Relaxed structures from a DFT study of Si in place of Al at the 180° domain wall on (21-30) in wurtzite AlN

They can include metastable forms and reference structures, such as a clean host or a free molecule. Learned potentials proposed many of the starting structures, and made any amorphous part.

The defect with the wall at one place (Al107N108Si, charge +1), relaxed in r2SCAN+rVV10:
216
Lattice="9.9454 0 0 0 8.2116 0 -0.0002 2.931 27.5021" pbc="T T T"
N 2.636 0.24 0.369
N 7.61 0.239 0.367
Al 4.552 0.252 0.383
Al 9.525 0.252 0.379
N 0.149 1.984 0.71
Al 2.065 1.971 0.72
N 5.123 1.984 0.711
Al 7.039 1.97 0.72
N 2.633 5.526 1.393
Al 4.554 5.529 1.407
N 7.606 5.526 1.392
Al 9.527 5.529 1.405
N 0.164 7.279 1.706
Al 2.051 7.273 1.704
N 5.137 7.279 1.708
Al 7.024 7.272 1.704
N 2.648 2.589 2.387
Al 4.539 2.588 2.387
N 7.621 2.588 2.387
Al 9.511 2.587 2.386
N 0.162 4.341 2.726
Al 2.054 4.346 2.723
N 5.135 4.341 2.727
Al 7.027 4.346 2.723
N 2.644 7.866 3.4
Al 4.541 7.868 3.408
N 7.617 7.865 3.399
Al 9.514 7.868 3.407
N 0.158 1.415 3.742
Al 2.056 1.412 3.745
N 5.131 1.415 3.743
Al 7.029 1.412 3.745
N 2.645 4.93 4.419
Al 4.542 4.93 4.423
N 7.618 4.929 4.418
Al 9.514 4.929 4.423
N 0.158 6.69 4.756
Al 2.058 6.69 4.755
N 5.131 6.69 4.756
Al 7.03 6.69 4.755
N 2.644 1.999 5.439
Al 4.544 1.998 5.439
N 7.617 1.998 5.439
Al 9.517 1.998 5.439
N 0.158 3.759 5.777
Al 2.055 3.759 5.771
N 5.131 3.759 5.776
Al 7.028 3.759 5.771
Al 4.542 7.277 6.449
Al 9.515 7.277 6.45
N 2.644 7.274 6.453
N 7.617 7.274 6.453
N 0.157 0.823 6.796
Al 2.054 0.821 6.786
N 5.13 0.823 6.795
Al 7.027 0.821 6.786
N 2.648 4.347 7.469
Al 4.54 4.343 7.471
N 7.621 4.347 7.468
Al 9.512 4.343 7.472
N 0.161 6.1 7.81
Al 2.052 6.101 7.808
N 5.134 6.1 7.808
Al 7.025 6.101 7.808
N 2.65 1.41 8.487
Al 4.537 1.417 8.489
N 7.623 1.41 8.486
Al 9.509 1.416 8.49
N 0.145 3.163 8.804
Al 2.067 3.16 8.788
N 5.119 3.163 8.802
Al 7.04 3.159 8.787
N 2.635 6.705 9.485
Al 4.551 6.718 9.475
N 7.609 6.703 9.485
Al 9.525 6.718 9.478
N 0.149 8.449 9.827
Al 2.065 8.437 9.812
N 5.123 8.449 9.825
Al 7.038 8.436 9.811
Al 0.25 3.771 10.575
N 2.164 3.759 10.577
Al 5.223 3.771 10.572
N 7.138 3.759 10.576
Al 2.736 5.49 10.91
N 4.652 5.503 10.918
Al 7.709 5.489 10.911
N 9.624 5.503 10.924
Al 0.249 9.049 11.598
N 2.169 9.045 11.599
Al 5.222 9.048 11.596
N 7.143 9.044 11.599
Al 2.754 2.579 11.893
N 4.64 2.586 11.914
Al 7.726 2.579 11.893
N 9.613 2.587 11.92
Al 0.266 6.108 12.584
N 2.156 6.108 12.595
Al 5.24 6.108 12.577
N 7.132 6.107 12.596
Al 2.753 7.865 12.914
N 4.644 7.861 12.933
Al 7.725 7.865 12.915
N 9.617 7.863 12.938
Al 0.27 3.176 13.601
N 2.165 3.173 13.606
Al 5.24 3.175 13.597
N 7.136 3.172 13.605
Al 2.755 4.93 13.932
N 4.652 4.933 13.948
Al 7.722 4.928 13.936
N 9.622 4.93 13.968
N 2.164 8.45 14.625
Al 0.268 8.456 14.616
Al 5.243 8.45 14.614
N 7.14 8.45 14.626
Al 2.756 1.997 14.945
Al 7.723 2.001 14.947
N 4.654 1.999 14.962
N 9.624 2.012 14.976
Al 0.278 5.533 15.631
N 2.164 5.518 15.641
Al 5.241 5.516 15.63
N 7.147 5.511 15.647
Al 2.763 7.279 15.963
N 4.658 7.275 15.976
Al 7.725 7.277 15.965
N 9.623 7.276 15.978
Al 5.243 2.584 16.646
Al 0.278 2.566 16.66
N 2.164 2.582 16.656
N 7.15 2.591 16.656
Al 2.749 4.337 16.967
N 4.638 4.344 16.998
Al 7.712 4.347 16.997
N 9.659 4.374 17.094
Al 0.28 7.852 17.647
N 2.167 7.86 17.666
Al 5.244 7.857 17.663
N 7.15 7.855 17.673
Al 2.767 9.62 18
N 4.662 9.618 18.003
Al 7.724 9.618 18.003
N 9.626 9.601 18.009
Si 0.282 4.928 18.679
N 2.062 4.93 18.678
Al 5.239 4.929 18.679
N 7.128 4.93 18.679
N 9.66 6.581 18.997
Al 2.751 6.705 19.022
N 4.639 6.679 19.016
Al 7.714 6.675 19.016
Al 0.283 10.2 19.68
N 2.168 10.21 19.69
Al 5.243 10.211 19.696
N 7.15 10.22 19.694
N 9.66 3.825 19.947
Al 2.75 3.748 20.046
N 4.638 3.762 20.023
Al 7.713 3.766 20.024
Al 0.278 7.271 20.725
N 2.165 7.276 20.706
Al 5.243 7.275 20.712
N 7.15 7.275 20.697
N 4.658 9.035 21.042
N 9.626 9.038 21.023
Al 2.762 9.037 21.055
Al 7.724 9.038 21.051
N 2.164 4.347 21.717
Al 5.24 4.344 21.728
N 7.147 4.343 21.709
Al 0.278 4.363 21.732
Al 2.762 6.105 22.074
N 4.657 6.103 22.058
Al 7.723 6.105 22.071
N 9.622 6.107 22.056
Al 0.269 9.62 22.743
N 2.165 9.622 22.735
Al 5.24 9.621 22.75
N 7.14 9.62 22.735
N 9.623 3.173 23.045
Al 2.757 3.17 23.083
N 4.653 3.172 23.07
Al 7.724 3.169 23.078
Al 0.267 6.692 23.766
N 2.164 6.687 23.751
Al 5.239 6.69 23.765
N 7.137 6.687 23.751
Al 2.754 8.446 24.1
N 4.65 8.448 24.092
Al 7.725 8.445 24.099
N 9.623 8.45 24.086
Al 0.265 3.755 24.773
N 2.156 3.759 24.761
Al 5.239 3.756 24.781
N 7.132 3.759 24.759
Al 2.753 5.513 25.121
N 4.644 5.512 25.105
Al 7.725 5.513 25.12
N 9.616 5.511 25.101
Al 0.267 9.042 25.8
N 2.153 9.034 25.783
Al 5.239 9.041 25.803
N 7.126 9.034 25.782
Al 2.735 10.784 26.099
N 4.655 10.788 26.097
Al 7.707 10.784 26.097
N 9.627 10.788 26.09
Al 0.25 6.129 26.786
N 2.165 6.117 26.78
Al 5.223 6.13 26.788
N 7.139 6.116 26.78
Al 2.736 7.849 27.124
Al 7.708 7.849 27.123
N 4.651 7.861 27.121
N 9.623 7.861 27.118

The defect with the wall at one place (Al107N108Si, charge +1), relaxed in r2SCAN+rVV10:
216
Lattice="9.9454 0 0 0 8.2116 0 -0.0002 2.931 27.5021" pbc="T T T"
N 2.647 0.24 0.383
N 7.621 0.241 0.383
Al 4.562 0.253 0.379
Al 9.535 0.253 0.382
N 0.161 1.985 0.731
Al 2.076 1.971 0.718
N 5.133 1.985 0.724
Al 7.049 1.972 0.717
N 2.642 5.526 1.405
Al 4.563 5.53 1.403
N 7.616 5.527 1.406
Al 9.535 5.53 1.405
N 0.172 7.28 1.726
Al 2.059 7.272 1.7
N 5.145 7.279 1.72
Al 7.031 7.272 1.7
N 2.653 2.589 2.403
Al 4.544 2.589 2.384
N 7.629 2.589 2.402
Al 9.519 2.589 2.391
N 0.168 4.345 2.745
Al 2.06 4.347 2.721
N 5.141 4.343 2.739
Al 7.032 4.347 2.72
N 2.648 7.865 3.411
Al 4.545 7.868 3.403
N 7.62 7.866 3.413
Al 9.515 7.869 3.408
Al 2.062 1.409 3.743
Al 7.03 1.412 3.739
N 0.163 1.411 3.775
N 5.133 1.415 3.755
N 2.645 4.932 4.432
Al 4.542 4.932 4.42
N 7.621 4.932 4.432
Al 9.517 4.938 4.423
N 0.161 6.705 4.783
Al 2.062 6.694 4.753
N 5.13 6.692 4.768
Al 7.029 6.691 4.752
Al 4.544 1.998 5.436
N 7.621 2 5.448
Al 9.507 2.014 5.438
N 2.638 1.992 5.454
N 0.162 3.757 5.784
Al 2.06 3.759 5.772
N 5.127 3.756 5.782
Al 7.022 3.761 5.769
N 2.634 7.284 6.462
Al 4.542 7.277 6.452
N 7.621 7.276 6.462
Al 9.507 7.259 6.466
Al 2.072 0.828 6.803
N 5.147 0.826 6.804
Al 7.036 0.819 6.774
N 0.126 0.855 6.901
N 2.635 4.337 7.479
Al 4.541 4.339 7.469
N 7.618 4.341 7.472
Al 9.505 4.334 7.452
N 0.159 6.082 7.815
Al 2.061 6.1 7.809
N 5.122 6.1 7.809
Al 7.017 6.101 7.806
N 2.656 1.412 8.484
Al 4.546 1.411 8.485
N 7.724 1.412 8.484
Si 9.503 1.41 8.485
N 0.125 3.062 8.802
Al 2.071 3.156 8.821
N 5.146 3.16 8.822
Al 7.035 3.187 8.828
N 2.635 6.702 9.499
Al 4.542 6.693 9.502
N 7.617 6.692 9.496
Al 9.502 6.682 9.486
N 0.126 8.518 9.751
Al 2.072 8.46 9.829
N 5.147 8.456 9.828
Al 7.035 8.441 9.852
N 2.634 3.756 10.502
Al 4.542 3.757 10.518
N 7.621 3.757 10.511
Al 9.507 3.753 10.53
N 0.158 5.519 10.828
N 5.127 5.517 10.847
Al 2.061 5.519 10.857
Al 7.023 5.518 10.861
N 2.638 9.037 11.514
Al 4.544 9.038 11.533
N 7.621 9.041 11.522
Al 9.507 9.056 11.537
N 0.162 2.589 11.861
Al 2.061 2.586 11.876
N 5.128 2.585 11.864
Al 7.023 2.587 11.879
N 2.645 6.102 12.54
N 7.619 6.104 12.54
Al 9.516 6.101 12.548
Al 4.545 6.103 12.555
N 0.162 7.867 12.851
Al 2.061 7.862 12.883
N 5.132 7.866 12.875
Al 7.028 7.863 12.888
N 2.648 3.168 13.556
Al 4.545 3.172 13.57
N 7.621 3.169 13.556
Al 9.518 3.174 13.571
N 0.162 4.932 13.892
Al 2.059 4.927 13.904
N 5.135 4.93 13.898
Al 7.03 4.928 13.905
Al 4.545 8.449 14.587
Al 9.52 8.449 14.579
N 2.653 8.453 14.565
N 7.629 8.453 14.566
N 0.168 1.993 14.906
Al 2.059 1.995 14.925
N 5.141 1.994 14.911
Al 7.031 1.995 14.926
N 2.659 5.515 15.588
Al 4.545 5.523 15.609
N 7.631 5.516 15.588
Al 9.518 5.523 15.606
N 0.158 7.27 15.895
Al 2.078 7.265 15.902
N 5.129 7.27 15.903
Al 7.05 7.266 15.904
N 2.646 2.598 16.586
Al 4.561 2.612 16.593
N 7.619 2.599 16.586
Al 9.534 2.611 16.591
N 0.162 4.343 16.924
Al 2.076 4.33 16.929
N 5.134 4.343 16.927
Al 7.048 4.331 16.929
Al 0.26 7.876 17.687
N 2.175 7.864 17.675
Al 5.233 7.877 17.69
N 7.148 7.864 17.677
Al 2.746 9.594 18.027
N 4.662 9.608 18.019
Al 7.719 9.595 18.027
N 9.635 9.608 18.017
Al 0.258 4.941 18.713
N 2.179 4.938 18.7
Al 5.231 4.942 18.715
N 7.152 4.939 18.701
Al 2.761 6.685 19.012
N 4.648 6.692 19.016
Al 7.734 6.685 19.012
N 9.621 6.692 19.014
Al 0.273 10.212 19.694
N 2.164 10.213 19.695
Al 5.246 10.212 19.695
N 7.137 10.213 19.695
Al 2.758 3.758 20.031
N 4.65 3.754 20.035
Al 7.731 3.759 20.031
N 9.623 3.754 20.034
Al 0.271 7.281 20.715
N 2.168 7.278 20.707
Al 5.244 7.281 20.716
N 7.141 7.278 20.708
Al 2.756 9.036 21.053
N 4.654 9.039 21.051
Al 7.729 9.036 21.053
N 9.627 9.039 21.05
Al 0.27 4.342 21.731
N 2.167 4.342 21.727
Al 5.243 4.342 21.732
N 7.14 4.342 21.727
Al 2.754 6.103 22.064
N 4.654 6.103 22.064
Al 7.727 6.103 22.064
N 9.626 6.103 22.064
Al 0.268 9.622 22.747
N 2.167 9.623 22.747
Al 5.241 9.623 22.747
N 7.14 9.623 22.747
Al 2.756 3.172 23.079
N 4.653 3.172 23.085
Al 7.729 3.172 23.08
N 9.626 3.172 23.085
Al 0.27 6.689 23.758
N 2.167 6.686 23.761
Al 5.242 6.689 23.758
N 7.141 6.686 23.761
Al 2.758 8.445 24.095
N 4.655 8.447 24.103
Al 7.73 8.445 24.095
N 9.627 8.447 24.104
Al 0.272 3.755 24.78
N 2.164 3.76 24.776
Al 5.245 3.756 24.779
N 7.136 3.76 24.777
Al 2.76 5.513 25.116
N 4.651 5.513 25.116
Al 7.733 5.514 25.116
N 9.624 5.512 25.118
Al 0.275 9.04 25.799
N 2.162 9.034 25.795
Al 5.248 9.041 25.798
N 7.135 9.034 25.796
Al 2.745 10.784 26.096
N 4.665 10.787 26.11
Al 7.718 10.784 26.097
N 9.639 10.787 26.113
Al 0.26 6.13 26.787
N 2.175 6.116 26.794
Al 5.233 6.131 26.784
N 7.149 6.117 26.793
Al 2.746 7.849 27.12
Al 7.72 7.85 27.12
N 4.661 7.862 27.133
N 9.635 7.862 27.135

The defect with the wall at one place (Al107N108Si, charge +1), relaxed in r2SCAN+rVV10:
216
Lattice="9.9454 0 0 0 8.2116 0 -0.0002 2.931 27.5021" pbc="T T T"
N 2.641 0.24 0.374
N 7.614 0.24 0.374
Al 4.556 0.252 0.379
Al 9.528 0.252 0.379
N 0.154 1.984 0.716
Al 2.069 1.971 0.716
N 5.126 1.984 0.715
Al 7.042 1.971 0.716
N 2.637 5.526 1.398
Al 4.558 5.529 1.403
N 7.61 5.526 1.398
Al 9.53 5.529 1.404
N 0.167 7.279 1.713
Al 2.054 7.272 1.701
N 5.14 7.279 1.713
Al 7.027 7.272 1.701
N 2.651 2.589 2.392
Al 4.542 2.588 2.384
N 7.624 2.589 2.392
Al 9.515 2.587 2.384
N 0.165 4.341 2.733
Al 2.057 4.346 2.721
N 5.138 4.341 2.732
Al 7.03 4.346 2.72
N 2.647 7.866 3.405
Al 4.544 7.868 3.404
N 7.62 7.866 3.405
Al 9.516 7.868 3.405
N 0.161 1.415 3.749
Al 2.059 1.412 3.742
N 5.133 1.415 3.748
Al 7.032 1.412 3.741
N 2.647 4.93 4.425
Al 4.544 4.929 4.421
N 7.62 4.929 4.424
Al 9.517 4.929 4.423
N 0.161 6.69 4.763
Al 2.06 6.691 4.753
N 5.133 6.69 4.76
Al 7.033 6.69 4.752
N 2.646 1.999 5.444
Al 4.546 1.999 5.436
N 7.62 1.999 5.443
Al 9.518 1.999 5.438
N 0.16 3.759 5.788
Al 2.057 3.759 5.77
N 5.133 3.759 5.783
Al 7.03 3.759 5.769
Al 4.544 7.277 6.445
Al 9.517 7.277 6.447
N 2.646 7.274 6.458
N 7.619 7.274 6.456
N 0.16 0.824 6.803
Al 2.057 0.821 6.784
N 5.13 0.823 6.8
Al 7.027 0.82 6.78
N 2.647 4.347 7.477
Al 4.541 4.343 7.471
N 7.623 4.347 7.474
Al 9.513 4.345 7.476
N 0.163 6.103 7.818
Al 2.054 6.103 7.807
N 5.135 6.101 7.811
Al 7.025 6.101 7.803
N 2.65 1.411 8.494
Al 4.539 1.417 8.489
N 7.624 1.408 8.486
Al 9.508 1.416 8.487
N 0.14 3.16 8.825
Al 2.066 3.158 8.787
N 5.123 3.163 8.808
Al 7.042 3.156 8.783
N 2.637 6.707 9.49
Al 4.557 6.722 9.472
N 7.608 6.704 9.487
Al 9.521 6.724 9.475
Al 2.064 8.438 9.812
Al 7.041 8.438 9.806
N 0.143 8.461 9.844
N 5.128 8.452 9.83
N 7.154 3.748 10.581
Al 0.26 3.785 10.579
N 2.162 3.76 10.583
Al 5.228 3.768 10.573
Al 2.75 5.49 10.907
N 4.662 5.501 10.913
Al 7.707 5.489 10.906
N 9.622 5.502 10.917
Al 0.258 9.031 11.617
N 2.165 9.043 11.605
Al 5.23 9.048 11.599
N 7.163 9.049 11.596
Al 2.749 2.571 11.88
N 4.628 2.586 11.919
Al 7.716 2.582 11.911
N 9.65 2.616 12.02
Al 0.28 6.096 12.562
N 2.16 6.105 12.587
Al 5.243 6.101 12.578
N 7.141 6.099 12.594
N 9.618 7.837 12.935
Al 2.766 7.862 12.917
N 4.655 7.857 12.925
Al 7.723 7.859 12.918
Si 0.282 3.173 13.604
N 2.06 3.173 13.599
Al 5.238 3.174 13.601
N 7.127 3.172 13.596
N 9.658 4.824 13.917
Al 2.748 4.946 13.943
N 4.636 4.922 13.935
Al 7.712 4.915 13.935
Al 0.282 8.441 14.604
N 2.166 8.45 14.611
Al 5.243 8.451 14.618
N 7.148 8.46 14.613
N 4.637 2.003 14.941
Al 7.71 2.007 14.942
N 9.658 2.066 14.867
Al 2.748 1.987 14.965
Al 0.277 5.513 15.645
N 2.163 5.517 15.626
Al 5.242 5.516 15.631
N 7.149 5.516 15.616
N 9.625 7.278 15.944
Al 2.761 7.277 15.975
N 4.657 7.275 15.961
Al 7.723 7.279 15.97
N 2.164 2.588 16.637
Al 5.241 2.585 16.647
N 7.147 2.584 16.629
Al 0.278 2.604 16.653
Al 2.762 4.346 16.992
N 4.657 4.344 16.977
Al 7.724 4.346 16.989
N 9.623 4.348 16.975
Al 0.271 7.861 17.661
N 2.166 7.863 17.653
Al 5.242 7.862 17.667
N 7.14 7.861 17.653
Al 2.756 9.621 18.005
N 4.654 9.624 17.989
Al 7.723 9.621 18
N 9.624 9.625 17.966
Al 0.268 4.933 18.685
N 2.165 4.931 18.669
Al 5.24 4.931 18.684
N 7.138 4.93 18.669
Al 2.754 6.69 19.022
N 4.651 6.69 19.01
Al 7.725 6.69 19.021
N 9.623 6.692 19.004
Al 0.265 10.209 19.689
N 2.162 10.208 19.683
Al 5.239 10.209 19.697
N 7.139 10.208 19.682
Al 2.752 3.756 20.036
N 4.65 3.756 20.025
Al 7.724 3.756 20.035
N 9.622 3.756 20.02
Al 0.265 7.277 20.712
N 2.162 7.276 20.703
Al 5.237 7.277 20.715
N 7.136 7.276 20.703
N 4.649 9.037 21.042
N 9.621 9.037 21.035
Al 2.751 9.036 21.051
Al 7.723 9.036 21.05
Al 0.264 4.342 21.727
N 2.161 4.343 21.718
Al 5.236 4.343 21.729
N 7.135 4.343 21.718
Al 2.75 6.102 22.067
N 4.648 6.102 22.059
Al 7.723 6.102 22.067
N 9.621 6.102 22.056
Al 0.262 9.622 22.744
N 2.161 9.622 22.737
Al 5.235 9.622 22.747
N 7.135 9.622 22.737
Al 2.751 3.171 23.079
N 4.648 3.171 23.075
Al 7.723 3.171 23.079
N 9.62 3.171 23.074
Al 0.263 6.689 23.757
N 2.161 6.686 23.753
Al 5.236 6.689 23.759
N 7.134 6.686 23.753
Al 2.751 8.445 24.095
N 4.648 8.447 24.095
Al 7.724 8.445 24.095
N 9.621 8.447 24.092
Al 0.265 3.755 24.778
N 2.157 3.759 24.768
Al 5.238 3.755 24.779
N 7.13 3.759 24.767
Al 2.753 5.513 25.117
N 4.644 5.512 25.109
Al 7.726 5.513 25.116
N 9.617 5.512 25.108
Al 0.268 9.04 25.797
N 2.155 9.034 25.787
Al 5.24 9.04 25.798
N 7.128 9.034 25.786
Al 2.737 10.784 26.096
N 4.657 10.787 26.102
Al 7.71 10.784 26.096
N 9.63 10.786 26.101
Al 0.253 6.13 26.783
N 2.168 6.117 26.785
Al 5.226 6.13 26.784
N 7.141 6.117 26.785
Al 2.739 7.849 27.12
Al 7.712 7.849 27.12
N 4.654 7.861 27.125
N 9.627 7.861 27.125

The defect with the wall at one place (Al107N108Si, charge +1), relaxed in r2SCAN+rVV10:
216
Lattice="9.9454 0 0 0 8.2116 0 -0.0002 2.931 27.5021" pbc="T T T"
N 2.642 0.24 0.375
N 7.615 0.24 0.375
Al 4.557 0.252 0.379
Al 9.53 0.252 0.379
N 0.155 1.984 0.715
Al 2.071 1.971 0.716
N 5.128 1.984 0.715
Al 7.043 1.971 0.716
N 2.639 5.526 1.398
Al 4.559 5.529 1.404
N 7.612 5.526 1.399
Al 9.532 5.529 1.404
N 0.169 7.279 1.714
Al 2.056 7.272 1.702
N 5.142 7.279 1.713
Al 7.029 7.272 1.702
N 2.653 2.589 2.391
Al 4.544 2.588 2.383
N 7.626 2.589 2.391
Al 9.516 2.588 2.384
N 0.167 4.341 2.734
Al 2.059 4.346 2.722
N 5.14 4.341 2.733
Al 7.032 4.346 2.722
N 2.649 7.865 3.405
Al 4.546 7.868 3.405
N 7.622 7.865 3.405
Al 9.519 7.867 3.405
N 0.163 1.415 3.747
Al 2.061 1.412 3.741
N 5.136 1.415 3.746
Al 7.034 1.412 3.74
N 2.65 4.93 4.426
Al 4.547 4.93 4.422
N 7.623 4.929 4.427
Al 9.519 4.93 4.423
N 0.163 6.691 4.764
Al 2.062 6.691 4.753
N 5.136 6.691 4.763
Al 7.035 6.69 4.753
N 2.65 1.999 5.441
Al 4.548 1.998 5.433
N 7.623 1.998 5.44
Al 9.521 1.998 5.434
N 0.163 3.758 5.788
Al 2.062 3.758 5.773
N 5.136 3.757 5.783
Al 7.034 3.757 5.774
N 2.649 7.277 6.459
Al 4.548 7.277 6.45
N 7.622 7.276 6.459
Al 9.521 7.277 6.451
N 0.163 0.827 6.8
Al 2.061 0.826 6.783
N 5.134 0.826 6.797
Al 7.031 0.825 6.781
N 2.648 4.342 7.478
Al 4.547 4.344 7.466
N 7.622 4.34 7.481
Al 9.519 4.346 7.471
N 0.162 6.106 7.821
Al 2.059 6.102 7.799
N 5.133 6.103 7.817
Al 7.03 6.099 7.799
N 2.652 1.415 8.491
Al 4.545 1.409 8.485
N 7.624 1.413 8.486
Al 9.513 1.411 8.483
N 0.165 3.164 8.846
Al 2.056 3.168 8.82
N 5.139 3.166 8.835
Al 7.03 3.164 8.824
N 2.654 6.695 9.508
Al 4.543 6.696 9.504
N 7.626 6.686 9.508
Al 9.509 6.702 9.504
Al 2.066 8.443 9.803
N 5.125 8.442 9.824
Al 7.044 8.437 9.799
N 0.139 8.455 9.836
N 2.629 3.773 10.506
Al 4.547 3.785 10.491
N 7.633 3.758 10.513
Al 9.536 3.797 10.498
N 0.154 5.519 10.841
Al 2.072 5.51 10.822
N 5.131 5.51 10.841
Al 7.045 5.498 10.825
Al 0.254 9.036 11.606
N 2.156 9.038 11.599
Al 5.228 9.049 11.589
N 7.155 9.043 11.59
Al 2.729 2.551 11.913
N 4.634 2.567 11.94
Al 7.693 2.561 11.939
N 9.655 2.603 12.033
Al 0.258 6.105 12.602
N 2.166 6.111 12.612
Al 5.227 6.108 12.613
N 7.158 6.101 12.614
N 9.611 7.845 12.932
Al 2.765 7.856 12.912
N 4.65 7.859 12.922
Al 7.723 7.853 12.913
Si 0.278 3.17 13.597
N 2.053 3.177 13.6
Al 5.234 3.172 13.596
N 7.118 3.175 13.6
N 9.649 4.819 13.918
Al 2.746 4.948 13.938
N 4.629 4.917 13.937
Al 7.712 4.916 13.932
Al 0.28 8.447 14.603
N 2.164 8.454 14.608
Al 5.24 8.455 14.617
N 7.145 8.462 14.609
N 4.635 2.005 14.944
Al 7.708 2.007 14.945
N 9.655 2.069 14.869
Al 2.747 1.988 14.969
Al 0.276 5.512 15.648
N 2.161 5.515 15.626
Al 5.241 5.514 15.633
N 7.147 5.514 15.616
N 9.623 7.278 15.94
Al 2.758 7.277 15.971
N 4.655 7.275 15.958
Al 7.72 7.279 15.966
N 2.162 2.589 16.638
Al 5.239 2.586 16.648
N 7.145 2.584 16.63
Al 0.276 2.605 16.653
Al 2.76 4.347 16.993
N 4.655 4.345 16.978
Al 7.721 4.347 16.99
N 9.62 4.349 16.976
Al 0.269 7.861 17.659
N 2.164 7.863 17.651
Al 5.24 7.862 17.665
N 7.138 7.861 17.651
Al 2.755 9.621 18.005
N 4.652 9.623 17.99
Al 7.722 9.62 18
N 9.622 9.625 17.966
Al 0.267 4.934 18.686
N 2.163 4.931 18.67
Al 5.239 4.931 18.685
N 7.136 4.931 18.67
Al 2.752 6.691 19.021
N 4.65 6.691 19.009
Al 7.723 6.69 19.02
N 9.622 6.693 19.003
Al 0.264 10.209 19.689
N 2.161 10.208 19.683
Al 5.238 10.209 19.697
N 7.137 10.208 19.682
Al 2.751 3.756 20.036
N 4.649 3.756 20.025
Al 7.723 3.756 20.035
N 9.621 3.755 20.021
Al 0.264 7.277 20.711
N 2.161 7.277 20.702
Al 5.236 7.277 20.714
N 7.135 7.276 20.702
N 4.648 9.037 21.042
N 9.62 9.037 21.035
Al 2.75 9.036 21.051
Al 7.722 9.036 21.05
Al 0.263 4.342 21.727
N 2.161 4.343 21.718
Al 5.236 4.343 21.729
N 7.134 4.343 21.718
Al 2.75 6.102 22.066
N 4.647 6.102 22.058
Al 7.722 6.102 22.066
N 9.62 6.102 22.055
Al 0.262 9.622 22.744
N 2.161 9.622 22.737
Al 5.235 9.622 22.747
N 7.134 9.622 22.737
Al 2.75 3.171 23.079
N 4.647 3.171 23.076
Al 7.723 3.171 23.079
N 9.62 3.171 23.074
Al 0.263 6.689 23.757
N 2.161 6.686 23.753
Al 5.236 6.689 23.759
N 7.134 6.686 23.753
Al 2.751 8.445 24.095
N 4.648 8.447 24.095
Al 7.724 8.445 24.095
N 9.621 8.447 24.093
Al 0.265 3.755 24.778
N 2.157 3.759 24.768
Al 5.238 3.755 24.779
N 7.13 3.759 24.768
Al 2.753 5.513 25.116
N 4.644 5.512 25.108
Al 7.726 5.513 25.116
N 9.617 5.512 25.108
Al 0.268 9.04 25.797
N 2.155 9.034 25.787
Al 5.241 9.04 25.798
N 7.128 9.034 25.787
Al 2.738 10.784 26.096
N 4.658 10.786 26.102
Al 7.711 10.784 26.096
N 9.631 10.786 26.101
Al 0.254 6.13 26.783
N 2.169 6.117 26.785
Al 5.226 6.13 26.784
N 7.142 6.117 26.785
Al 2.74 7.849 27.12
Al 7.713 7.849 27.121
N 4.655 7.861 27.126
N 9.628 7.861 27.125
